Relaxed structures: I41md TaAs(103) on F-43m ZnSe(110)

5 cells of TaAs(103) on 6 of ZnSe(110), with [3-1-1] along [1-10]; the film is strained by +1.4% and −0.4% in the plane and −0.3% along its normal. The learned potential PET-MAD placed the film on the substrate, for up to three pairs of terminations. DFT then relaxed up to 6 Å on each side of the interface, with the rest of the substrate held and the rest of the film rigid, and the same atoms of each slab alone.

The interface (50 As, 60 Se, 50 Ta and 60 Zn atoms), relaxed in r2SCAN+rVV10:
220
Lattice="-7.9828 0 0 -3.9914 -16.9341 0 0 0 44.8" pbc="T T F"
Se -7.986 -12.578 6.739
Se -3.995 -12.578 6.739
Se -7.986 -6.933 6.739
Se -3.995 -6.933 6.739
Se -7.986 -1.288 6.739
Se -3.995 -1.288 6.739
Zn -9.983 -13.698 7.372
Zn -5.992 -13.698 7.372
Zn -5.992 -8.054 7.372
Zn -2 -8.054 7.372
Zn -5.992 -2.409 7.372
Zn -2 -2.409 7.372
Zn -7.982 -11.302 8.808
Zn -3.991 -11.302 8.808
Zn -7.982 -5.657 8.808
Zn -3.991 -5.657 8.808
Zn -7.982 -0.012 8.808
Zn -3.991 -0.012 8.808
Se -9.979 -15.526 8.909
Se -5.988 -15.526 8.909
Se -9.979 -9.882 8.909
Se -5.988 -9.882 8.909
Se -5.988 -4.237 8.909
Se -1.996 -4.237 8.909
Zn -9.977 -14.101 10.908
Zn -5.986 -14.101 10.908
Se -7.982 -12.682 10.864
Se -3.991 -12.682 10.864
Zn -5.986 -8.457 10.908
Zn -1.994 -8.457 10.908
Se -7.982 -7.038 10.864
Se -3.991 -7.038 10.864
Zn -5.986 -2.812 10.908
Zn -1.994 -2.812 10.908
Se -7.982 -1.393 10.864
Se -3.991 -1.393 10.864
Se -9.979 -15.523 12.877
Se -5.987 -15.523 12.877
Zn -7.983 -11.289 12.877
Zn -3.991 -11.289 12.877
Se -9.979 -9.878 12.877
Se -5.987 -9.878 12.877
Zn -7.983 -5.645 12.877
Zn -3.991 -5.645 12.877
Se -5.987 -4.234 12.877
Se -1.996 -4.234 12.877
Zn -3.991 0 12.877
Zn 0 0 12.877
Zn -9.979 -14.112 14.873
Zn -5.987 -14.112 14.873
Se -7.983 -12.701 14.873
Se -3.991 -12.701 14.873
Zn -5.987 -8.467 14.873
Zn -1.996 -8.467 14.873
Se -7.983 -7.056 14.873
Se -3.991 -7.056 14.873
Zn -5.987 -2.822 14.873
Zn -1.996 -2.822 14.873
Se -7.983 -1.411 14.873
Se -3.991 -1.411 14.873
Se -9.979 -15.523 16.869
Se -5.987 -15.523 16.869
Zn -7.983 -11.289 16.869
Zn -3.991 -11.289 16.869
Se -9.979 -9.878 16.869
Se -5.987 -9.878 16.869
Zn -7.983 -5.645 16.869
Zn -3.991 -5.645 16.869
Se -5.987 -4.234 16.869
Se -1.996 -4.234 16.869
Zn -3.991 0 16.869
Zn 0 0 16.869
Zn -9.979 -14.112 18.864
Zn -5.987 -14.112 18.864
Se -7.983 -12.701 18.864
Se -3.991 -12.701 18.864
Zn -5.987 -8.467 18.864
Zn -1.996 -8.467 18.864
Se -7.983 -7.056 18.864
Se -3.991 -7.056 18.864
Zn -5.987 -2.822 18.864
Zn -1.996 -2.822 18.864
Se -7.983 -1.411 18.864
Se -3.991 -1.411 18.864
Zn -11.959 -16.932 20.847
Se -9.946 -15.555 20.807
Se -5.998 -15.563 20.836
Zn -7.96 -11.258 20.844
Zn -4.005 -11.248 20.79
Se -9.986 -9.895 20.812
Se -5.978 -9.856 20.872
Zn -3.99 -5.67 20.934
Zn -7.95 -5.635 20.867
Se -5.962 -4.213 20.875
Se -1.988 -4.217 20.898
Zn -3.999 -0.032 20.863
Se -3.888 -12.883 22.57
Zn -9.762 -14.087 22.719
Zn -6.007 -14.065 22.738
Zn -2.07 -8.397 22.723
Se -7.976 -7.174 22.782
Zn -2.075 -2.64 22.802
Se -7.883 -12.588 22.889
Zn -5.889 -8.539 22.936
Zn -6.019 -2.867 22.94
Se -7.98 -1.366 22.864
Se -4.084 -1.306 22.945
Se -4.022 -7.033 23.017
Zn -11.797 -16.598 24.533
Zn -3.571 -11.601 24.505
Se -9.664 -10.025 24.529
Zn -8.504 -5.561 24.506
Se -2.527 -4.132 24.643
Se -6.385 -4.422 24.74
Se -9.769 -15.265 24.818
Se -5.527 -10.213 24.823
Zn -7.867 -16.761 24.895
Se -5.883 -15.261 24.874
Zn -7.692 -11.545 25.217
Zn -4.363 -5.752 25.288
As -3.247 -12.838 26.649
As -9.355 -6.235 26.732
As -2.393 -9.492 26.813
As -0.659 -2.675 26.767
As -3.872 -16.375 26.981
As -7.792 -13.535 27.189
As -6.181 -6.91 27.307
As -4.587 -0.158 27.326
Ta -5.31 -14.219 27.422
Ta -4.587 -10.773 27.399
As -7.121 -10.259 27.44
Ta -2.804 -4.107 27.365
As -5.295 -3.45 27.358
Ta -3.603 -7.328 27.49
Ta -1.985 -0.698 27.571
Ta -9.942 -14.87 27.893
Ta -9.287 -11.571 28.037
Ta -7.524 -4.761 27.986
Ta -8.394 -8.166 28.13
Ta -6.745 -1.447 28.113
As -6.089 -15.766 29.332
As -5.295 -12.407 29.302
As -4.489 -9.024 29.306
As -3.64 -5.605 29.341
As -2.869 -2.296 29.319
As -10.79 -16.488 29.933
Ta -7.497 -13.664 29.888
As -10.043 -13.156 29.916
Ta -5.863 -6.906 29.926
As -7.613 -3.015 29.947
Ta -4.278 -0.153 29.929
Ta -6.672 -10.301 29.976
As -9.232 -9.792 29.967
As -8.392 -6.341 29.951
Ta -5.065 -3.53 29.979
Ta -4.253 -14.422 30.584
Ta -3.467 -11.045 30.598
Ta -2.629 -7.654 30.582
Ta -1.834 -4.265 30.613
Ta -1.041 -0.882 30.583
As -8.29 -15.288 31.869
As -7.492 -11.901 31.869
As -6.694 -8.514 31.869
As -5.896 -5.128 31.869
As -5.097 -1.741 31.869
Ta -10.485 -16.568 32.522
As -5.054 -16.026 32.506
Ta -9.687 -13.181 32.522
As -4.256 -12.64 32.506
Ta -8.888 -9.795 32.522
As -3.458 -9.253 32.506
Ta -8.09 -6.408 32.522
As -2.659 -5.866 32.506
Ta -7.292 -3.021 32.522
As -1.861 -2.479 32.506
Ta -6.458 -13.919 33.156
Ta -5.66 -10.532 33.156
Ta -4.861 -7.145 33.156
Ta -4.063 -3.758 33.156
Ta -3.265 -0.372 33.156
As -10.479 -14.791 34.457
As -9.681 -11.405 34.457
As -8.882 -8.018 34.457
As -8.084 -4.631 34.457
As -7.286 -1.244 34.457
As -7.329 -15.506 35.01
As -6.531 -12.119 35.01
As -5.733 -8.732 35.01
As -4.935 -5.346 35.01
As -4.136 -1.959 35.01
Ta -4.727 -16.069 35.128
Ta -3.929 -12.682 35.128
Ta -3.13 -9.295 35.128
Ta -2.332 -5.908 35.128
Ta -1.534 -2.521 35.128
Ta -9.547 -16.792 35.947
Ta -8.749 -13.405 35.947
Ta -7.95 -10.018 35.947
Ta -7.152 -6.631 35.947
Ta -6.354 -3.245 35.947
As -4.926 -14.239 37.095
As -4.128 -10.852 37.095
As -3.329 -7.465 37.095
As -2.531 -4.078 37.095
As -1.733 -0.691 37.095
Ta -7.075 -15.528 37.449
Ta -6.277 -12.141 37.449
Ta -5.479 -8.754 37.449
Ta -4.68 -5.367 37.449
Ta -3.882 -1.98 37.449
Ta -11.627 -16.319 37.737
Ta -10.828 -12.932 37.737
Ta -10.03 -9.546 37.737
Ta -9.232 -6.159 37.737
Ta -8.434 -2.772 37.737
As -9.418 -15.047 38.121
As -8.62 -11.66 38.121
As -7.822 -8.273 38.121
As -7.024 -4.886 38.121
As -6.225 -1.5 38.121

The strained slab of I41md TaAs(103) alone (50 As and 50 Ta atoms), relaxed in r2SCAN+rVV10:
100
Lattice="-7.9828 0 0 -3.9914 -16.9341 0 0 0 25.6" pbc="T T F"
As -3.913 -16.273 7.073
As -3.115 -12.886 7.073
As -2.316 -9.499 7.073
As -1.518 -6.113 7.073
As -0.72 -2.726 7.073
As -7.711 -13.651 7.672
As -6.913 -10.264 7.672
As -6.115 -6.877 7.672
As -5.316 -3.49 7.672
As -4.518 -0.104 7.672
Ta -5.151 -14.204 7.96
Ta -4.353 -10.817 7.96
Ta -3.555 -7.43 7.96
Ta -2.756 -4.043 7.96
Ta -1.958 -0.656 7.96
Ta -9.952 -14.93 8.385
Ta -9.153 -11.543 8.385
Ta -8.355 -8.156 8.385
Ta -7.557 -4.769 8.385
Ta -6.759 -1.382 8.385
As -6.078 -15.776 9.748
As -5.28 -12.389 9.748
As -4.482 -9.002 9.748
As -3.683 -5.615 9.748
As -2.885 -2.228 9.748
As -10.8 -16.517 10.293
Ta -7.478 -13.67 10.312
As -10.002 -13.13 10.293
Ta -6.68 -10.283 10.312
As -9.203 -9.743 10.293
Ta -5.881 -6.896 10.312
As -8.405 -6.356 10.293
Ta -5.083 -3.509 10.312
As -7.607 -2.969 10.293
Ta -4.285 -0.122 10.312
Ta -4.226 -14.416 10.966
Ta -3.428 -11.029 10.966
Ta -2.63 -7.643 10.966
Ta -1.831 -4.256 10.966
Ta -1.033 -0.869 10.966
As -8.277 -15.277 12.242
As -7.478 -11.89 12.242
As -6.68 -8.503 12.242
As -5.882 -5.116 12.242
As -5.083 -1.729 12.242
Ta -10.471 -16.557 12.895
As -5.04 -16.015 12.879
Ta -9.673 -13.17 12.895
As -4.242 -12.628 12.879
Ta -8.874 -9.783 12.895
As -3.444 -9.241 12.879
Ta -8.076 -6.396 12.895
As -2.646 -5.854 12.879
Ta -7.278 -3.009 12.895
As -1.847 -2.468 12.879
Ta -6.444 -13.907 13.528
Ta -5.646 -10.521 13.528
Ta -4.848 -7.134 13.528
Ta -4.049 -3.747 13.528
Ta -3.251 -0.36 13.528
As -10.465 -14.78 14.829
As -9.667 -11.393 14.829
As -8.869 -8.006 14.829
As -8.07 -4.619 14.829
As -7.272 -1.232 14.829
As -7.316 -15.495 15.383
As -6.517 -12.108 15.383
As -5.719 -8.721 15.383
As -4.921 -5.334 15.383
As -4.122 -1.947 15.383
Ta -4.713 -16.057 15.501
Ta -3.915 -12.67 15.501
Ta -3.116 -9.283 15.501
Ta -2.318 -5.897 15.501
Ta -1.52 -2.51 15.501
Ta -9.533 -16.78 16.319
Ta -8.735 -13.394 16.319
Ta -7.936 -10.007 16.319
Ta -7.138 -6.62 16.319
Ta -6.34 -3.233 16.319
As -4.912 -14.227 17.468
As -4.114 -10.84 17.468
As -3.316 -7.453 17.468
As -2.517 -4.066 17.468
As -1.719 -0.68 17.468
Ta -7.061 -15.516 17.821
Ta -6.263 -12.129 17.821
Ta -5.465 -8.742 17.821
Ta -4.667 -5.356 17.821
Ta -3.868 -1.969 17.821
Ta -11.613 -16.308 18.11
Ta -10.815 -12.921 18.11
Ta -10.016 -9.534 18.11
Ta -9.218 -6.147 18.11
Ta -8.42 -2.76 18.11
As -9.405 -15.035 18.494
As -8.606 -11.648 18.494
As -7.808 -8.262 18.494
As -7.01 -4.875 18.494
As -6.212 -1.488 18.494
